Relaxed structures: GeS on HfSe3

In the stack, the two sheets are strained by up to about 3% to share a cell.

The stack (Ge20Hf16S20Se48), relaxed in r2SCAN+rVV10:
104
Lattice="11.5285 0 0 4.8998 14.046 0 0 0 26.1553" pbc="T T F"
Se 2.532 0.12 7.003
Se 11.143 1.11 7.003
Se 8.909 1.876 7.003
Se 5.991 2.866 7.003
Se 3.757 3.631 7.003
Se 12.367 4.621 7.003
Se 10.134 5.387 7.003
Se 7.215 6.377 7.003
Se 4.982 7.143 7.003
Se 13.592 8.133 7.002
Se 11.358 8.899 7.003
Se 8.44 9.888 7.003
Se 6.207 10.654 7.003
Se 14.817 11.644 7.002
Se 12.584 12.41 7.003
Se 9.665 13.4 7.003
Hf 4.262 1.492 8.614
Hf 10.638 3.248 8.616
Hf 5.486 5.004 8.615
Hf 11.863 6.76 8.615
Hf 6.711 8.516 8.616
Hf 13.088 10.272 8.614
Hf 7.937 12.027 8.615
Hf 14.313 13.783 8.615
Se 6.838 0.616 9.576
Se 1.686 2.368 9.578
Se 8.063 4.127 9.58
Se 2.908 5.882 9.576
Se 9.286 7.638 9.58
Se 4.134 9.394 9.579
Se 10.514 11.149 9.576
Se 5.361 12.904 9.58
Se 10.025 1.492 10.581
Se 4.873 3.248 10.579
Se 11.25 5.005 10.581
Se 6.098 6.76 10.581
Se 12.476 8.516 10.58
Se 7.323 10.271 10.581
Se 13.7 12.027 10.58
Se 8.548 13.782 10.579
Hf 1.07 0.612 11.544
Hf 7.451 2.373 11.543
Hf 2.29 4.124 11.538
Hf 8.675 5.884 11.546
Hf 3.522 7.637 11.539
Hf 9.903 9.396 11.541
Hf 4.748 11.148 11.545
Hf 11.13 12.907 11.538
Se 5.719 1.007 13.143
Se 2.806 1.981 13.147
Se 4.026 5.48 13.125
Se 9.393 11.545 13.129
Se 7.953 0.232 13.162
Se 12.1 2.751 13.165
Se 9.186 3.748 13.155
Se 6.946 4.505 13.167
Se 13.326 6.272 13.161
Se 10.408 7.263 13.156
Se 8.17 8.019 13.165
Se 5.248 9.01 13.162
Se 14.541 9.775 13.155
Se 11.626 10.766 13.165
Se 6.479 12.528 13.168
Se 15.766 13.28 13.156
Ge 8.474 2.759 16.549
Ge 10.61 5.569 16.541
Ge 6.981 8.388 16.546
Ge 12.747 8.382 16.528
Ge 14.873 11.199 16.538
Ge 5.485 14.011 16.543
Ge 2.711 2.775 16.551
Ge 4.846 5.584 16.565
Ge 9.1 11.196 16.569
Ge 11.245 13.998 16.56
S 2.939 0.385 16.828
S 8.702 0.378 16.849
S 5.064 3.194 16.822
S 10.822 3.189 16.842
S 7.204 6.002 16.835
S 3.565 8.811 16.837
S 9.335 8.811 16.834
S 5.694 11.623 16.832
S 11.459 11.617 16.842
S 12.959 5.998 16.851
S 12.21 8.813 18.842
S 5.811 0.389 18.869
S 11.577 0.387 18.859
S 2.177 3.197 18.869
S 7.942 3.197 18.861
S 4.312 6.006 18.878
S 10.077 6.005 18.855
S 6.445 8.817 18.864
S 8.575 11.626 18.881
S 14.34 11.623 18.855
Ge 5.594 2.769 19.146
Ge 9.864 8.384 19.148
Ge 11.358 2.765 19.156
Ge 1.96 5.576 19.164
Ge 7.729 5.577 19.15
Ge 4.096 8.387 19.156
Ge 6.225 11.195 19.155
Ge 11.995 11.19 19.153
Ge 8.36 14.008 19.15
Ge 14.128 14.002 19.157
